Relaxed surfaces of ZrNbW (Imma)

Miller indices refer to the conventional cell with roughly a = 5.5 Å, b = 5.6 Å, c = 7.8 Å. A slab's termination, or an adsorbate's site, needn't be the most stable one. Unless it was free, the lattice is the bulk crystal's, which may come from another functional.

A (011) slab (4 Nb, 4 W and 4 Zr atoms), relaxed in r2SCAN with the first 6 atoms held:
12
Lattice="5.4115 0 0 2.7057 4.7536 0 0 0 22.3141" pbc="T T F"
Zr 2.706 4.739 6.459
Nb 5.411 3.264 6.849
Zr 2.706 1.619 7.518
Nb 5.411 1.607 9.067
W 4.059 3.984 9.067
W 6.764 3.984 9.067
Zr 2.706 1.57 10.774
Nb 2.706 4.724 11.298
Zr 5.411 3.164 11.954
W 1.371 0.803 13.38
W 4.041 0.803 13.38
Nb 2.706 3.11 13.626

A (011) slab (4 Nb, 4 W and 4 Zr atoms), relaxed in r2SCAN with the first 6 atoms held:
12
Lattice="5.4115 0 0 2.7057 4.7536 0 0 0 22.3141" pbc="T T F"
Nb 2.706 3.128 6.201
W 1.376 0.829 6.447
W 4.035 0.829 6.447
Zr 5.411 3.172 7.93
Nb 0 0 8.499
Zr 2.706 1.582 9.067
Nb 5.411 1.62 10.768
W 4.056 3.99 10.751
W 6.767 3.99 10.751
Zr 2.706 1.627 12.303
Nb 5.411 3.276 12.974
Zr 2.706 4.743 13.363

A (011) slab with H added as an adsorbate (1 H, 4 Nb, 4 W and 4 Zr atoms), relaxed in r2SCAN with the first 6 atoms held:
13
Lattice="5.4115 0 0 2.7057 4.7536 0 0 0 22.3141" pbc="T T F"
Zr 2.706 4.739 6.459
Nb 5.411 3.264 6.849
Zr 2.706 1.619 7.518
Nb 5.411 1.607 9.067
W 4.059 3.984 9.067
W 6.764 3.984 9.067
Zr 2.706 1.577 10.759
Nb 2.706 4.718 11.311
Zr 5.411 3.164 11.969
W 1.388 0.791 13.396
W 4.02 0.786 13.395
Nb 2.707 3.058 13.637
H 5.411 0.237 14.69

A (011) slab with H added as an adsorbate (1 H, 4 Nb, 4 W and 4 Zr atoms), relaxed in r2SCAN with the first 6 atoms held:
13
Lattice="5.4115 0 0 2.7057 4.7536 0 0 0 22.3141" pbc="T T F"
Nb 2.706 3.128 6.201
W 1.376 0.829 6.447
W 4.035 0.829 6.447
Zr 5.411 3.172 7.93
Nb 0 0 8.499
Zr 2.706 1.582 9.067
W 6.759 3.99 10.745
Nb 5.405 1.62 10.773
W 4.045 3.986 10.753
Zr 2.698 1.63 12.326
Nb 5.446 3.265 13.005
Zr 2.694 4.707 13.35
H 1.784 2.851 13.884

A (011) slab with H added as an adsorbate (1 H, 4 Nb, 4 W and 4 Zr atoms), relaxed in r2SCAN with the first 6 atoms held:
13
Lattice="5.4115 0 0 2.7057 4.7536 0 0 0 22.3141" pbc="T T F"
Nb 2.706 3.128 6.201
W 1.376 0.829 6.447
W 4.035 0.829 6.447
Zr 5.411 3.172 7.93
Nb 0 0 8.499
Zr 2.706 1.582 9.067
Nb 5.411 1.615 10.745
W 4.056 3.987 10.758
W 6.767 3.987 10.758
Zr 2.706 1.628 12.307
Nb 5.411 3.276 12.994
Zr 5.411 0.062 13.346
H 2.706 0.247 13.929
